Relaxed point defects in Pr2SiTeO4 (Pbcm)

Each is one defect in a periodic cell, named by the atoms that it adds and removes. Nearby atoms may have rearranged, and its site needn't be the most stable one. Unless it was free, the lattice is the bulk crystal's, which may come from another functional.

Pr in place of one O atom (O31Pr17Si8Te8, charge +6, atomic moments summing to 0.6 μB), loosely relaxed in r2SCAN:
64
Lattice="6.3727 -7.2951 0 -6.3727 -7.2951 0 0 0 -11.3019" pbc="T T T"
Si 0.096 -4.373 -11.275
Pr 2.626 -5.907 -11.15
O 1.239 -3.201 -11.049
O 1.6 -10.419 -10.908
O 4.753 -6.911 -10.929
O 0.257 -12.666 -10.069
O -0.433 -8.891 -10.102
O 0.343 -5.358 -9.976
O -0.331 -1.666 -9.928
Te -3.443 -7.66 -8.803
Te -2.657 -11.47 -8.573
Te 2.63 -8.077 -8.577
Te -2.642 -4.572 -8.575
Pr 0.67 -10.765 -8.48
Pr 5.625 -7.016 -8.466
Pr 0.666 -3.339 -8.284
Pr -0.382 -7.108 -8.073
O 0.308 -12.645 -6.976
O -0.238 -1.584 -6.953
O -0.287 -9.137 -6.929
O 0.354 -5.256 -6.834
O 1.803 -10.418 -6.075
O 4.617 -6.686 -6.102
O 1.749 -2.98 -6.104
O -1.591 -6.757 -5.947
Si -0.722 -12.778 -5.692
Si 0.766 -9.241 -5.658
Si 0.783 -1.732 -5.662
Pr -2.431 -9.124 -5.626
Pr 3.926 -9.016 -5.563
Si -0.691 -5.45 -5.562
Pr -3.897 -5.414 -5.58
Pr 2.513 -5.37 -5.526
O -1.689 -11.516 -5.296
O 1.661 -7.9 -5.34
O -4.577 -7.803 -5.295
O -1.68 -4.204 -5.231
O 0.282 -12.945 -4.394
O -0.246 -9.362 -4.366
O -0.254 -1.917 -4.395
O 0.329 -5.605 -4.281
Pr 0.796 -7.671 -3.025
Pr -0.781 -11.304 -2.898
Pr -5.659 -7.579 -2.884
Pr -0.679 -3.859 -2.94
Te 2.548 -3.061 -2.906
Te 2.53 -10.499 -2.77
Te 3.797 -6.855 -2.839
Te -2.469 -6.776 -2.683
O 0.272 -12.974 -1.346
O -0.521 -9.347 -1.281
O -0.419 -1.858 -1.308
O 0.548 -5.338 -1.219
O -1.804 -11.757 -0.467
O 1.353 -7.871 -0.471
O -4.675 -7.922 -0.397
O -1.469 -4.142 -0.275
Si -0.733 -12.909 -0.053
Si 0.583 -9.27 -0.065
Pr 3.845 -9.195 -0.086
Pr -0.992 -6.884 -0.095
Pr -4.091 -5.359 -0.144
Pr -2.699 -9.673 -0.014
Si 0.537 -1.645 -0.003

Pr in place of one O atom (O31Pr17Si8Te8, charge -2, atomic moments summing to 0.6 μB), loosely relaxed in r2SCAN:
64
Lattice="6.3727 -7.2951 0 -6.3727 -7.2951 0 0 0 -11.3019" pbc="T T T"
Si -0.617 -12.772 -11.12
O 1.719 -10.274 -10.982
O 4.635 -6.764 -11.04
O -1.729 -6.654 -10.971
O 1.762 -3.084 -10.963
O -0.324 -8.897 -10.107
O 0.295 -5.3 -10.067
O -0.321 -1.869 -10.084
Pr -5.089 -6.203 -8.821
Pr 5.215 -7.35 -8.561
Te -2.63 -4.147 -8.554
Pr 0.616 -10.494 -8.493
Te 2.289 -7.781 -8.464
Pr -0.823 -6.926 -8.486
Te 3.804 -4.526 -8.524
Pr 0.735 -3.432 -8.496
Te -3.374 -8.568 -8.38
O 0.256 -5.271 -6.928
O -0.286 -1.831 -6.899
O 0.311 -12.297 -6.806
O -0.338 -8.927 -6.821
O -1.744 -6.649 -6.051
O 1.8 -10.251 -6.017
O 4.729 -6.705 -6.046
O 1.75 -3.116 -5.937
Pr 2.463 -5.466 -5.692
Si -0.737 -12.705 -5.638
Si 0.745 -9.086 -5.605
Pr 3.937 -9.05 -5.64
Pr -3.94 -5.358 -5.617
Si -0.752 -5.422 -5.643
Si 0.751 -1.864 -5.632
Pr -2.434 -9.06 -5.456
O -4.683 -7.87 -5.27
O -1.766 -11.511 -5.194
O 1.67 -7.803 -5.195
O -1.703 -4.164 -5.229
O 0.274 -5.588 -4.362
O 0.266 -12.908 -4.325
O -0.236 -9.302 -4.29
O -0.271 -1.96 -4.328
Te -2.556 -6.774 -2.875
Te 3.801 -6.74 -2.883
Te 2.609 -10.341 -2.841
Pr -5.668 -7.551 -2.833
Pr 0.739 -7.556 -2.84
Pr -0.69 -3.906 -2.841
Te 2.572 -3.074 -2.776
Pr -0.734 -11.282 -2.744
O 0.285 -12.933 -1.321
O -0.286 -9.24 -1.35
O 0.306 -5.606 -1.346
O -0.23 -1.925 -1.336
O 1.682 -7.803 -0.474
O -1.622 -4.16 -0.493
O -1.665 -11.541 -0.402
Pr -3.882 -5.262 -0.29
O -4.66 -7.828 -0.235
Pr -2.448 -9.067 -0.08
Si 0.724 -9.052 -0.058
Pr 2.533 -5.451 -0.051
Si -0.707 -5.442 -0.052
Pr 3.929 -9.073 -0.036
Si 0.758 -1.845 -0.011

Pr in place of one Te atom (O32Pr17Si8Te7, charge +1, atomic moments summing to 1 μB), loosely relaxed in r2SCAN:
64
Lattice="6.3727 -7.2951 0 -6.3727 -7.2951 0 0 0 -11.3019" pbc="T T T"
Pr -3.937 -5.447 -11.29
Si 0.732 -9.095 -11.161
O 1.796 -7.836 -11.118
O 1.627 -10.419 -10.897
O -1.718 -6.682 -10.875
O 4.579 -6.718 -10.925
O 1.797 -3.036 -10.936
O -0.226 -1.695 -10.064
O 0.28 -12.697 -10.048
O -0.419 -9.038 -9.976
O 0.277 -5.255 -10.027
Pr 0.5 -10.781 -8.489
Te -3.77 -7.779 -8.49
Pr 2.584 -7.612 -8.487
Pr 5.8 -7.156 -8.486
Pr -0.746 -7.032 -8.491
Te 3.624 -4.556 -8.486
Te -2.665 -3.734 -8.49
Pr 0.733 -3.359 -8.49
O -0.416 -9.036 -7.003
O 0.284 -5.257 -6.953
O 0.281 -12.694 -6.928
O -0.222 -1.697 -6.912
O 1.629 -10.42 -6.08
O -1.717 -6.683 -6.107
O 4.585 -6.717 -6.046
O 1.804 -3.036 -6.04
O 1.804 -7.834 -5.878
Si 0.738 -9.092 -5.82
Si -0.753 -12.801 -5.655
Si -0.728 -5.461 -5.679
Pr -3.933 -5.447 -5.688
Pr 3.98 -9.151 -5.632
Pr -2.435 -9.021 -5.588
Si 0.789 -1.826 -5.632
Pr 2.47 -5.325 -5.499
O -1.651 -11.487 -5.254
O -4.647 -7.847 -5.231
O -1.703 -4.235 -5.223
O 0.259 -12.96 -4.353
O -0.186 -9.096 -4.446
O 0.286 -5.67 -4.383
O -0.23 -2.01 -4.349
Pr -0.661 -11.251 -2.834
Te 2.518 -10.356 -2.838
Pr -5.638 -7.602 -2.838
Pr 0.646 -7.566 -2.835
Te 3.743 -6.808 -2.837
Te -2.578 -6.735 -2.837
Pr -0.748 -3.953 -2.839
Te 2.612 -3.112 -2.837
O 0.252 -12.962 -1.319
O 0.283 -5.667 -1.295
O -0.234 -2.008 -1.329
O -0.194 -9.104 -1.233
O -1.707 -4.231 -0.457
O -1.657 -11.49 -0.418
O -4.651 -7.848 -0.446
Pr 2.464 -5.326 -0.176
Pr -2.44 -9.021 -0.088
Si -0.758 -12.803 -0.015
Pr 3.978 -9.149 -0.04
Si -0.733 -5.456 -0.001
Si 0.784 -1.826 -0.044

Pr in place of one Te atom (O32Pr17Si8Te7, charge +3), loosely relaxed in r2SCAN:
64
Lattice="6.3727 -7.2951 0 -6.3727 -7.2951 0 0 0 -11.3019" pbc="T T T"
Si -0.715 -5.477 -11.301
Si 0.771 -9.064 -11.126
O 1.888 -7.842 -10.993
O 4.636 -6.743 -10.98
O 1.602 -10.434 -10.917
O -1.785 -6.648 -10.881
O 1.78 -3.07 -10.932
O -0.25 -1.706 -10.069
O 0.3 -12.737 -10.031
O 0.281 -5.367 -9.988
O -0.251 -8.891 -9.839
Pr 0.471 -10.873 -8.49
Te -3.844 -7.993 -8.493
Pr 1.967 -7.544 -8.48
Pr 5.719 -7.17 -8.487
Pr -1.102 -6.876 -8.491
Te 3.558 -4.774 -8.487
Te -2.723 -3.56 -8.493
Pr 0.706 -3.399 -8.491
O -0.241 -8.884 -7.14
O 0.285 -5.373 -6.994
O 0.302 -12.736 -6.945
O -0.247 -1.708 -6.911
O 1.605 -10.434 -6.068
O -1.786 -6.649 -6.098
O 1.887 -7.841 -5.963
O 4.641 -6.744 -5.991
O 1.782 -3.072 -6.043
Si 0.771 -9.066 -5.848
Si -0.717 -12.812 -5.652
Si -0.713 -5.478 -5.682
Pr 4.017 -9.12 -5.601
Pr -2.441 -9 -5.589
Pr -3.928 -5.404 -5.6
Si 0.789 -1.838 -5.64
Pr 2.52 -5.311 -5.442
O -1.612 -11.477 -5.297
O -4.631 -7.868 -5.238
O -1.653 -4.216 -5.249
O -0.185 -9.036 -4.513
O 0.309 -5.697 -4.401
O 0.289 -12.941 -4.343
O -0.221 -2.009 -4.341
Pr -0.635 -11.262 -2.837
Te 2.542 -10.332 -2.842
Pr -5.622 -7.61 -2.839
Pr 0.638 -7.562 -2.842
Te 3.739 -6.827 -2.83
Te -2.549 -6.731 -2.839
Pr -0.698 -3.958 -2.839
Te 2.645 -3.12 -2.834
O 0.285 -12.943 -1.331
O 0.309 -5.7 -1.277
O -0.221 -2.008 -1.336
O -0.181 -9.024 -1.163
O -1.614 -11.476 -0.378
O -4.631 -7.867 -0.441
O -1.653 -4.216 -0.437
Pr 2.516 -5.31 -0.233
Pr 4.015 -9.121 -0.08
Pr -2.439 -8.998 -0.093
Pr -3.931 -5.406 -0.076
Si -0.721 -12.812 -0.021
Si 0.788 -1.837 -0.037

Pr in place of one Te atom (O32Pr17Si8Te7, charge +5), loosely relaxed in r2SCAN:
64
Lattice="6.3727 -7.2951 0 -6.3727 -7.2951 0 0 0 -11.3019" pbc="T T T"
Si -0.735 -5.505 -11.257
Si 0.809 -9.054 -11.114
O 1.911 -7.815 -11
O 1.599 -10.452 -10.903
O 4.641 -6.754 -10.935
O -1.829 -6.672 -10.865
O 1.792 -3.106 -10.908
O -0.217 -1.714 -10.083
O 0.314 -12.739 -10.014
O 0.231 -5.449 -9.903
O -0.164 -8.827 -9.788
Pr 0.465 -10.876 -8.484
Te 3.576 -10.014 -8.498
Te -3.899 -7.982 -8.492
Pr 1.854 -7.364 -8.49
Pr 5.794 -7.196 -8.49
Pr -1.217 -6.969 -8.488
Te 3.553 -4.772 -8.49
Pr 0.694 -3.413 -8.491
O -0.185 -8.832 -7.177
O 0.231 -5.449 -7.074
O 0.312 -12.746 -6.963
O -0.216 -1.715 -6.897
O 1.588 -10.457 -6.085
O -1.831 -6.67 -6.112
O 1.791 -3.109 -6.068
O 1.902 -7.82 -5.975
O 4.636 -6.757 -6.042
Si 0.802 -9.059 -5.86
Si -0.717 -12.829 -5.672
Si -0.737 -5.504 -5.72
Si 0.81 -1.874 -5.629
Pr 4.038 -9.081 -5.474
Pr -2.437 -9.019 -5.538
Pr -3.943 -5.403 -5.495
Pr 2.532 -5.318 -5.399
O -1.607 -11.494 -5.308
O -1.674 -4.22 -5.348
O -4.609 -7.905 -5.215
O -0.165 -9.033 -4.533
O 0.288 -5.703 -4.44
O 0.271 -12.981 -4.35
O -0.191 -2.061 -4.325
Pr -0.635 -11.3 -2.841
Te 2.547 -10.398 -2.841
Pr -5.613 -7.646 -2.838
Pr 0.628 -7.575 -2.84
Te 3.748 -6.864 -2.836
Te -2.542 -6.756 -2.838
Pr -0.669 -4.006 -2.837
Te 2.65 -3.147 -2.839
O -0.191 -2.061 -1.352
O 0.274 -12.977 -1.326
O 0.291 -5.704 -1.235
O -0.161 -9.021 -1.135
O -4.611 -7.904 -0.463
O -1.606 -11.49 -0.369
Pr 2.531 -5.315 -0.269
O -1.673 -4.223 -0.331
Pr 4.039 -9.08 -0.201
Pr -3.942 -5.402 -0.179
Pr -2.437 -9.016 -0.145
Si -0.715 -12.824 -0.004
Si 0.81 -1.873 -0.048

Pr in place of one Te atom (O32Pr17Si8Te7, charge -1), loosely relaxed in r2SCAN:
64
Lattice="6.3727 -7.2951 0 -6.3727 -7.2951 0 0 0 -11.3019" pbc="T T T"
Si -0.775 -12.815 -11.289
Pr 3.952 -9.155 -11.296
Pr -3.947 -5.476 -11.259
Si 0.725 -9.128 -11.199
O 1.765 -7.864 -11.249
O 1.614 -10.452 -10.93
O -1.7 -6.712 -10.893
O 4.562 -6.723 -10.859
O 1.799 -3.053 -10.937
O -0.205 -1.719 -10.068
O 0.274 -12.693 -10.037
O -0.401 -9.063 -9.993
O 0.221 -5.194 -10.037
Pr 0.56 -10.748 -8.479
Te -3.717 -7.656 -8.479
Pr 2.832 -7.46 -8.474
Pr 5.819 -7.216 -8.48
Pr -0.543 -7.07 -8.485
Te 3.715 -4.346 -8.489
Te -2.671 -3.555 -8.484
Pr 0.768 -3.365 -8.484
O -0.408 -9.059 -6.97
O 0.266 -12.685 -6.926
O 0.226 -5.194 -6.928
O -0.205 -1.723 -6.896
O -1.698 -6.715 -6.076
O 4.563 -6.723 -6.097
O 1.613 -10.452 -6.042
O 1.806 -3.049 -6.029
Si 0.727 -9.125 -5.772
Si -0.777 -12.812 -5.67
Pr 3.958 -9.157 -5.652
O 1.769 -7.862 -5.724
Pr -3.95 -5.478 -5.708
Si -0.758 -5.461 -5.655
Pr -2.444 -9.069 -5.609
Pr 2.44 -5.4 -5.605
Si 0.791 -1.849 -5.614
O -1.673 -11.511 -5.24
O -4.649 -7.866 -5.223
O -1.752 -4.254 -5.2
O 0.228 -13.003 -4.365
O -0.227 -9.144 -4.413
O 0.269 -5.659 -4.368
O -0.231 -2.027 -4.338
Pr -0.688 -11.279 -2.827
Te 2.495 -10.372 -2.835
Pr -5.645 -7.61 -2.832
Pr 0.671 -7.577 -2.832
Te 3.721 -6.788 -2.83
Te -2.579 -6.729 -2.833
Pr -0.786 -3.947 -2.835
Te 2.617 -3.073 -2.828
O 0.226 -13.005 -1.295
O -0.235 -9.144 -1.251
O 0.27 -5.659 -1.295
O -0.238 -2.024 -1.326
O -1.749 -4.249 -0.472
O -1.669 -11.514 -0.421
O -4.649 -7.866 -0.438
Pr 2.437 -5.403 -0.061
Si 0.788 -1.848 -0.052
Pr -2.446 -9.071 -0.038
Si -0.759 -5.458 -0.012

Pr in place of one Te atom (O32Pr17Si8Te7, charge -3), loosely relaxed in r2SCAN:
64
Lattice="6.3727 -7.2951 0 -6.3727 -7.2951 0 0 0 -11.3019" pbc="T T T"
Si -0.771 -12.819 -11.281
Pr -3.941 -5.482 -11.279
Pr 2.402 -5.541 -11.286
Pr 3.821 -9.101 -11.079
O 1.597 -10.449 -11.012
O -1.713 -6.721 -10.945
O 1.762 -3.084 -10.934
O 4.618 -6.749 -10.818
O -0.414 -9.054 -10.116
O 0.296 -12.657 -10.046
O 0.186 -5.196 -10.033
O -0.207 -1.727 -10.039
Te -2.609 -11.566 -8.467
Pr 0.618 -10.653 -8.537
Te -3.679 -7.645 -8.496
Pr 5.875 -7.174 -8.463
Pr -0.462 -7.092 -8.511
Pr 0.778 -3.37 -8.481
Te -2.604 -3.695 -8.443
Pr 2.875 -7.41 -8.26
O 0.322 -12.628 -6.915
O -0.384 -9.037 -6.948
O 0.257 -5.202 -6.91
O -0.186 -1.721 -6.902
O 1.645 -10.404 -6.059
O 4.671 -6.728 -6.059
O -1.681 -6.709 -6.033
O 1.813 -3.045 -6.027
Si -0.714 -12.785 -5.66
Si 0.713 -9.13 -5.72
Pr -3.912 -5.435 -5.686
Pr -2.444 -9.074 -5.639
Pr 3.96 -9.114 -5.606
Si -0.733 -5.452 -5.637
Pr 2.475 -5.409 -5.576
Si 0.804 -1.839 -5.619
O 1.706 -7.851 -5.52
O -1.648 -11.514 -5.232
O -4.641 -7.85 -5.241
O -1.721 -4.228 -5.204
O 0.284 -12.973 -4.353
O -0.271 -9.208 -4.39
O 0.274 -5.624 -4.336
O -0.209 -2.009 -4.336
Te 2.484 -10.414 -2.882
Pr -0.733 -11.284 -2.825
Pr -5.628 -7.611 -2.82
Pr 0.669 -7.595 -2.826
Te 3.775 -6.785 -2.837
Te -2.592 -6.715 -2.836
Pr -0.796 -3.923 -2.809
Te 2.619 -3.049 -2.841
O -0.379 -9.308 -1.362
O 0.23 -13.004 -1.29
O 0.231 -5.591 -1.303
O -0.251 -2.016 -1.326
O 1.576 -7.914 -0.539
O -1.72 -11.567 -0.41
O -4.672 -7.883 -0.418
O -1.799 -4.224 -0.424
Si 0.657 -9.172 -0.061
Pr -2.496 -9.136 -0.027
Si -0.793 -5.438 -0.015
Si 0.754 -1.869 -0.042

Pr in place of one Te atom (O32Pr17Si8Te7, charge +2, atomic moments summing to 0.5 μB), loosely relaxed in r2SCAN:
64
Lattice="6.3727 -7.2951 0 -6.3727 -7.2951 0 0 0 -11.3019" pbc="T T T"
Si 0.757 -9.075 -11.159
O 1.827 -7.822 -11.127
O 4.615 -6.73 -10.983
O 1.616 -10.422 -10.901
O -1.741 -6.665 -10.886
O 1.804 -3.048 -10.931
O -0.234 -1.714 -10.06
O 0.283 -12.728 -10.033
O 0.269 -5.277 -10.024
O -0.268 -8.943 -9.869
Pr 0.477 -10.879 -8.491
Te -3.792 -7.916 -8.492
Pr 2.238 -7.66 -8.468
Pr 5.714 -7.2 -8.49
Pr -0.917 -6.903 -8.493
Te 3.559 -4.74 -8.488
Te -2.7 -3.728 -8.489
Pr 0.735 -3.394 -8.491
O -0.262 -8.941 -7.106
O 0.277 -5.286 -6.958
O 0.282 -12.73 -6.947
O -0.232 -1.714 -6.92
O 1.617 -10.425 -6.075
O -1.741 -6.666 -6.095
O 4.613 -6.731 -5.993
O 1.806 -3.049 -6.048
Si 0.756 -9.08 -5.811
O 1.826 -7.826 -5.834
Si -0.735 -12.806 -5.653
Si -0.723 -5.457 -5.665
Pr 3.979 -9.119 -5.624
Pr -2.434 -9.003 -5.588
Pr -3.927 -5.417 -5.63
Si 0.792 -1.833 -5.641
Pr 2.493 -5.322 -5.454
O -1.627 -11.471 -5.299
O -4.635 -7.856 -5.243
O -1.69 -4.223 -5.22
O -0.209 -9.081 -4.476
O 0.28 -12.939 -4.351
O 0.294 -5.667 -4.376
O -0.219 -2.006 -4.352
Pr -0.638 -11.248 -2.838
Te 2.523 -10.354 -2.837
Pr -5.638 -7.604 -2.838
Pr 0.662 -7.562 -2.84
Te 3.751 -6.786 -2.837
Te -2.568 -6.738 -2.84
Pr -0.742 -3.934 -2.84
Te 2.628 -3.105 -2.839
O 0.278 -12.937 -1.326
O 0.293 -5.667 -1.302
O -0.224 -2.006 -1.326
O -0.205 -9.072 -1.196
O -1.693 -4.22 -0.464
O -1.63 -11.471 -0.379
O -4.639 -7.856 -0.438
Pr 2.488 -5.326 -0.216
Pr -2.434 -9.001 -0.095
Pr -3.93 -5.414 -0.05
Si -0.736 -12.805 -0.024
Pr 3.977 -9.115 -0.042
Si -0.726 -5.454 -0.016
Si 0.79 -1.834 -0.038

Pr in place of one Te atom (O32Pr17Si8Te7, charge +4, atomic moments summing to 0.5 μB), loosely relaxed in r2SCAN:
64
Lattice="6.3727 -7.2951 0 -6.3727 -7.2951 0 0 0 -11.3019" pbc="T T T"
Si -0.717 -5.488 -11.284
Si 0.78 -9.067 -11.12
O 1.9 -7.846 -10.984
O 4.622 -6.748 -10.952
O 1.589 -10.45 -10.912
O -1.793 -6.659 -10.869
O 1.783 -3.072 -10.913
O -0.242 -1.692 -10.076
O 0.295 -12.74 -10.019
O 0.265 -5.394 -9.953
O -0.226 -8.876 -9.82
Pr 0.469 -10.874 -8.488
Te -3.877 -7.934 -8.49
Pr 1.991 -7.473 -8.489
Pr 5.743 -7.167 -8.489
Pr -1.129 -6.922 -8.489
Te 3.566 -4.749 -8.488
Pr 0.713 -3.387 -8.49
Te -2.727 -3.279 -8.489
O -0.229 -8.875 -7.157
O 0.295 -12.742 -6.958
O 0.264 -5.394 -7.025
O -0.24 -1.692 -6.902
O 1.586 -10.451 -6.072
O -1.795 -6.658 -6.108
O 1.784 -3.073 -6.062
O 1.9 -7.847 -5.995
O 4.622 -6.75 -6.024
Si 0.779 -9.068 -5.858
Si -0.727 -12.821 -5.663
Si -0.718 -5.488 -5.694
Pr -2.438 -9.005 -5.571
Pr -3.936 -5.409 -5.57
Si 0.795 -1.841 -5.636
Pr 4.022 -9.123 -5.531
Pr 2.521 -5.304 -5.433
O -1.615 -11.485 -5.301
O -1.658 -4.223 -5.272
O -4.621 -7.876 -5.227
O -0.177 -9.028 -4.524
O 0.275 -12.963 -4.351
O 0.307 -5.703 -4.415
O -0.21 -2.025 -4.335
Pr -0.635 -11.276 -2.837
Te 2.543 -10.367 -2.843
Pr -5.617 -7.627 -2.837
Pr 0.629 -7.577 -2.838
Te 3.756 -6.849 -2.837
Te -2.555 -6.739 -2.836
Pr -0.684 -3.975 -2.837
Te 2.648 -3.13 -2.837
O 0.275 -12.962 -1.323
O 0.308 -5.703 -1.261
O -0.21 -2.025 -1.34
O -0.177 -9.027 -1.152
O -1.616 -11.484 -0.375
O -4.622 -7.875 -0.45
O -1.657 -4.224 -0.408
Pr 2.519 -5.302 -0.24
Pr 4.021 -9.122 -0.146
Pr -2.438 -9.004 -0.108
Pr -3.937 -5.41 -0.104
Si -0.727 -12.82 -0.012
Si 0.795 -1.841 -0.039

Pr in place of one Te atom (O32Pr17Si8Te7, charge -2, atomic moments summing to 0.5 μB), relaxed in r2SCAN:
64
Lattice="6.3727 -7.2951 0 -6.3727 -7.2951 0 0 0 -11.3019" pbc="T T T"
Si -0.763 -12.817 -11.28
Pr -3.937 -5.485 -11.261
Pr 3.873 -9.149 -11.177
O 1.619 -10.425 -10.956
O -1.71 -6.717 -10.92
O 1.763 -3.077 -10.941
O 4.616 -6.749 -10.834
O -0.375 -9.013 -10.055
O 0.296 -12.661 -10.037
O 0.223 -5.222 -10.039
O -0.229 -1.753 -10.04
Te -2.59 -11.548 -8.485
Pr 0.627 -10.663 -8.507
Te -3.711 -7.732 -8.486
Pr 5.853 -7.193 -8.476
Pr -0.594 -7.034 -8.489
Te -2.597 -3.908 -8.471
Pr 0.795 -3.381 -8.473
Pr 2.836 -7.352 -8.317
O -0.381 -9.011 -6.967
O 0.306 -12.639 -6.928
O 0.248 -5.215 -6.903
O -0.212 -1.733 -6.903
O 1.65 -10.389 -6.08
O 4.615 -6.709 -6.102
O -1.703 -6.707 -6.048
O 1.8 -3.047 -6.026
Si -0.744 -12.787 -5.679
Si 0.73 -9.097 -5.746
Pr -3.93 -5.446 -5.684
Pr -2.441 -9.073 -5.632
Pr 3.96 -9.136 -5.624
O 1.748 -7.829 -5.597
Si -0.745 -5.461 -5.632
Pr 2.457 -5.39 -5.571
Si 0.791 -1.839 -5.621
O -1.654 -11.501 -5.237
O -4.649 -7.853 -5.243
O -1.73 -4.237 -5.196
O 0.254 -12.985 -4.37
O -0.238 -9.169 -4.404
O 0.266 -5.646 -4.334
O -0.222 -2.007 -4.337
Te 2.474 -10.417 -2.866
Pr -0.718 -11.278 -2.83
Pr -5.647 -7.607 -2.821
Pr 0.679 -7.584 -2.794
Te 3.766 -6.781 -2.845
Te -2.597 -6.725 -2.829
Pr -0.788 -3.929 -2.819
Te 2.616 -3.05 -2.833
O 0.237 -12.993 -1.29
O -0.335 -9.274 -1.319
O 0.248 -5.611 -1.306
O -0.269 -2.011 -1.315
O -1.697 -11.55 -0.412
O -4.675 -7.879 -0.409
O 1.636 -7.888 -0.388
O -1.767 -4.234 -0.442
Si 0.679 -9.151 -0.011
Pr -2.482 -9.121 -0.011
Si -0.77 -5.451 -0.013
Pr 2.43 -5.468 -0.023
Si 0.751 -1.864 -0.038

Si in place of one O atom (O31Pr16Si9Te8, charge +2), loosely relaxed in r2SCAN:
64
Lattice="6.3727 -7.2951 0 -6.3727 -7.2951 0 0 0 -11.3019" pbc="T T T"
Si 0.596 -1.845 -11.272
Pr 3.851 -9.256 -11.239
Si 0.66 -9.008 -11.21
Pr 2.537 -5.652 -11.19
Pr -3.978 -5.608 -11.215
O 1.506 -10.36 -10.928
Pr -2.728 -9.62 -10.914
O 4.71 -6.789 -10.908
O 1.469 -3.17 -10.833
O 0.278 -5.508 -10.054
O 0.294 -12.66 -9.99
O -0.397 -1.697 -9.962
O -0.362 -8.862 -9.932
Te -2.593 -4.26 -8.568
Pr 0.685 -10.639 -8.465
Te 2.574 -7.895 -8.472
Te -3.784 -7.81 -8.491
Pr 5.642 -7.018 -8.461
Pr 0.645 -3.358 -8.454
Te -2.6 -11.557 -8.419
Pr -0.671 -7.005 -8.35
O 0.298 -12.584 -6.948
O -0.302 -8.968 -6.901
O 0.301 -5.28 -6.932
O -0.282 -1.643 -6.929
O 4.674 -6.68 -6.05
O 1.723 -10.341 -6.044
O -1.694 -6.671 -6.005
O 1.728 -3.024 -6.035
Pr -3.92 -5.415 -5.737
Si 0.755 -1.768 -5.65
Si -0.71 -12.739 -5.645
Pr -2.454 -9.093 -5.614
Si 0.736 -9.108 -5.625
Pr 3.916 -9.048 -5.602
Si -0.717 -5.409 -5.638
Pr 2.488 -5.398 -5.622
O 1.706 -7.837 -5.255
O -1.701 -4.162 -5.273
O -1.676 -11.48 -5.237
O -4.637 -7.813 -5.25
O 0.319 -12.886 -4.363
O 0.326 -5.556 -4.368
O -0.267 -1.917 -4.359
O -0.266 -9.228 -4.316
Pr 0.88 -7.496 -2.902
Te -2.517 -6.586 -2.881
Pr -0.645 -3.833 -2.869
Pr -0.707 -11.232 -2.839
Te 2.546 -10.362 -2.78
Te -3.721 -10.228 -2.782
Pr -5.671 -7.576 -2.8
Te 3.858 -6.689 -2.841
O 0.629 -5.337 -1.404
O 0.34 -12.941 -1.282
O -0.396 -1.976 -1.274
O -0.505 -8.849 -1.158
Si -1.568 -7.408 -0.766
O -1.65 -11.585 -0.404
O 1.713 -7.862 -0.384
O -1.655 -4.339 -0.415
O -4.772 -7.925 -0.348
Si -0.497 -5.463 -0.201
Si -0.689 -12.837 -0.001

Si in place of one O atom (O31Pr16Si9Te8, charge +4), loosely relaxed in r2SCAN:
64
Lattice="6.3727 -7.2951 0 -6.3727 -7.2951 0 0 0 -11.3019" pbc="T T T"
Si 0.697 -1.794 -11.3
Si 0.704 -8.91 -11.143
O 1.456 -10.334 -10.98
Pr -2.604 -9.387 -11.026
O 4.563 -6.676 -10.942
O 1.599 -3.101 -10.872
Si -1.145 -5.128 -10.561
O 0.274 -12.668 -10.073
O -0.309 -1.624 -10.01
O -0.347 -8.847 -9.884
O 0.328 -5.327 -9.908
Te -2.506 -4.257 -8.648
Te -2.575 -11.553 -8.534
Pr 0.638 -10.731 -8.536
Te -3.673 -7.754 -8.492
Pr 5.65 -7.039 -8.493
Te 2.641 -8.069 -8.449
Pr 0.81 -3.273 -8.425
Pr -0.496 -7.108 -8.188
O 0.32 -12.653 -6.991
O -0.276 -9.127 -6.93
O 0.328 -5.252 -6.907
O -0.221 -1.659 -6.911
O 1.806 -10.483 -6.115
O 4.672 -6.736 -6.1
O 1.791 -3.062 -6.056
O -1.61 -6.74 -5.987
Si -0.695 -12.812 -5.698
Si 0.794 -9.279 -5.687
Pr -2.42 -9.199 -5.668
Pr -3.899 -5.524 -5.735
Pr 2.516 -5.451 -5.672
Pr 3.977 -9.094 -5.57
Si -0.684 -5.436 -5.611
Si 0.8 -1.831 -5.627
O -1.673 -11.561 -5.284
O 1.719 -7.963 -5.348
O -1.717 -4.23 -5.255
O -4.575 -7.893 -5.197
O 0.328 -12.969 -4.412
O -0.209 -9.389 -4.373
O 0.356 -5.61 -4.35
O -0.226 -2.023 -4.347
Pr 0.966 -7.67 -3.084
Pr -0.742 -11.346 -2.926
Te 3.878 -6.815 -2.885
Te 2.526 -10.493 -2.76
Pr -5.668 -7.646 -2.838
Te -2.557 -6.781 -2.845
Pr -0.642 -3.942 -2.789
Te 2.595 -3.119 -2.762
O 0.269 -5.918 -1.475
O 0.225 -12.986 -1.337
O -0.302 -1.948 -1.3
O -0.495 -8.498 -1.034
Si -1.003 -6.819 -0.953
O -1.64 -11.458 -0.462
O -4.635 -7.89 -0.393
O -1.663 -4.132 -0.423
O 1.795 -7.805 -0.287
Pr -4.114 -5.394 -0.164
Pr 3.906 -9.017 -0.065
Pr 2.374 -5.473 -0.089
Si -0.783 -12.781 -0.034
